Relaxed crystal structures

ThAl4C4 (I4/m), relaxed in LDA:
{"group": "I4/m", "cell": {"a": 8.132, "c": 3.298}, "sites": [["Th", "2a", 0, 0, 0], ["Al", "8h", 0.1788, 0.3585, 0], ["C", "8h", 0.4109, 0.249, 0]]}

LiBC (P-6m2), relaxed in LDA:
{"group": "P-6m2", "cell": {"a": 2.715, "c": 3.445}, "sites": [["Li", "1a", 0, 0, 0], ["B", "1d", "1/3", "2/3", 0.5], ["C", "1f", "2/3", "1/3", 0.5]]}

CaB2C6 (Fmm2), relaxed in LDA:
{"group": "Fmm2", "cell": {"a": 5.14, "b": 8.933, "c": 8.638}, "sites": [["Ca", "4a", 0, 0, 0.25], ["B", "8c", 0, 0.3323, 0.0055], ["C", "8c", 0, 0.1615, -0.0015], ["C", "16e", 0.2421, 0.0811, 0]]}

SrB2C6 (P6/mmm), relaxed in LDA:
{"group": "P6/mmm", "cell": {"a": 5.155, "c": 4.696}, "sites": [["Sr", "1a", 0, 0, 0], ["B", "2d", "1/3", "2/3", 0.5], ["C", "6m", 0.1619, 0.3238, 0.5]]}

SrB2C6 (P6/mmm), relaxed in r2SCAN:
{"group": "P6/mmm", "cell": {"a": 5.189, "c": 4.811}, "sites": [["Sr", "1a", 0, 0, 0], ["B", "2d", "1/3", "2/3", 0.5], ["C", "6m", 0.1619, 0.3238, 0.5]]}

BaB2C6 (P6/mmm), relaxed in r2SCAN:
{"group": "P6/mmm", "cell": {"a": 5.186, "c": 5.215}, "sites": [["Ba", "1a", 0, 0, 0], ["B", "2d", "1/3", "2/3", 0.5], ["C", "6m", 0.1615, 0.323, 0.5]]}
